Relaxed surfaces of GeS (Pnma)

Miller indices refer to the conventional cell with roughly a = 10.6 Å, b = 3.6 Å, c = 4.4 Å. A slab's termination, or an adsorbate's site, needn't be the most stable one. Unless it was free, the lattice is the bulk crystal's, which may come from another functional.

A (100) slab (4 Ge and 4 S atoms), relaxed in r2SCAN+D3(BJ):
8
Lattice="3.5985 0 0 0 4.4863 0 0 0 21.8926" pbc="T T F"
Ge 0.9 1.669 6.977
S 2.699 0.072 7.253
S 0.9 2.304 9.303
Ge 2.699 3.906 9.589
Ge 0.9 0.58 12.304
S 2.699 2.182 12.589
S 0.9 4.414 14.639
Ge 2.699 2.817 14.916
